Relaxed crystal structures

Li4AgFeCl8 (C2/m), relaxed in r2SCAN+U:
{"group": "C2/m", "cell": {"a": 12.432, "b": 7.35, "c": 7.491, "beta": 127.1}, "sites": [["Fe", "2a", 0, 0, 0], ["Ag", "2d", 0, 0.5, 0.5], ["Li", "2b", 0, 0.5, 0], ["Li", "2c", 0, 0, 0.5], ["Li", "4f", 0.25, 0.25, 0.5], ["Cl", "4i", 0.2396, 0, 0.2464], ["Cl", "8j", 0.006, 0.2334, 0.7758], ["Cl", "4i", 0.2487, 0, 0.7168]]}

Li2AgFeCl6 (R-3), relaxed in r2SCAN+U:
{"group": "R-3", "cell": {"a": 6.27, "c": 18.564}, "sites": [["Fe", "3a", 0, 0, 0], ["Ag", "3b", 0, 0, 0.5], ["Li", "6c", 0, 0, 0.3238], ["Cl", "18f", 0.0056, 0.3184, 0.0739]]}

Li3Ag2FeCl8 (C2/m), relaxed in r2SCAN+U:
{"group": "C2/m", "cell": {"a": 12.994, "b": 7.216, "c": 8.212, "beta": 130.67}, "sites": [["Fe", "2a", 0, 0, 0], ["Ag", "2d", 0, 0.5, 0.5], ["Li", "2b", 0, 0.5, 0], ["Ag", "2c", 0, 0, 0.5], ["Li", "4f", 0.25, 0.25, 0.5], ["Cl", "4i", 0.2492, 0, 0.2774], ["Cl", "8j", 0.0104, 0.2361, 0.8056], ["Cl", "4i", 0.2464, 0, 0.7002]]}

Li3Ag2FeCl8 (P-3m1), relaxed in r2SCAN+U:
{"group": "P-3m1", "cell": {"a": 7.26, "c": 6.584}, "sites": [["Fe", "1a", 0, 0, 0], ["Li", "3e", 0.5, 0, 0], ["Ag", "2d", "1/3", "2/3", 0.4344], ["Cl", "6i", 0.1571, 0.3142, 0.2122], ["Cl", "2d", "1/3", "2/3", 0.8037]]}

K2LiFeCl6 (Fm-3m), relaxed in r2SCAN+U:
{"group": "Fm-3m", "cell": {"a": 9.846}, "sites": [["K", "8c", 0.25, 0.25, 0.25], ["Li", "4b", 0.5, 0.5, 0.5], ["Fe", "4a", 0, 0, 0], ["Cl", "24e", 0.2427, 0, 0]]}

TlFeCl6 (R-3), relaxed in r2SCAN+U:
{"group": "R-3", "cell": {"a": 6.243, "c": 17.081}, "sites": [["Fe", "3a", 0, 0, 0], ["Tl", "3b", 0, 0, 0.5], ["Cl", "18f", -0.0072, 0.3134, 0.0793]]}

Li3Ag2FeCl8 (C2/m), relaxed in r2SCAN+U:
{"group": "C2/m", "cell": {"a": 12.482, "b": 7.326, "c": 8.798, "beta": 134.19}, "sites": [["Li", "2a", 0, 0, 0], ["Li", "4e", 0.25, 0.25, 0], ["Ag", "4h", 0, 0.2333, 0.5], ["Fe", "2b", 0, 0.5, 0], ["Cl", "4i", 0.0589, 0, 0.7828], ["Cl", "4i", 0.4563, 0, 0.2359], ["Cl", "8j", 0.1847, 0.2669, 0.2126]]}

Li4FeAuCl8 (Cmmm), relaxed in r2SCAN+U:
{"group": "Cmmm", "cell": {"a": 7.739, "b": 9.788, "c": 7.661}, "sites": [["Fe", "2a", 0, 0, 0], ["Au", "2c", 0.5, 0, 0.5], ["Li", "8m", 0.25, 0.25, 0.2482], ["Cl", "8o", 0.2175, 0, 0.2213], ["Cl", "4i", 0, 0.2469, 0], ["Cl", "4j", 0, 0.2624, 0.5]]}

Li5CuFeCl8 (Immm), relaxed in r2SCAN+U:
{"group": "Immm", "cell": {"a": 7.094, "b": 7.104, "c": 10.45}, "sites": [["Fe", "2a", 0, 0, 0], ["Cu", "2c", 0.5, 0.5, 0], ["Li", "2d", 0.5, 0, 0.5], ["Li", "8k", 0.25, 0.25, 0.25], ["Cl", "4i", 0, 0, 0.2443], ["Cl", "4j", 0.5, 0, 0.2606], ["Cl", "8n", 0.2494, 0.2489, 0]]}
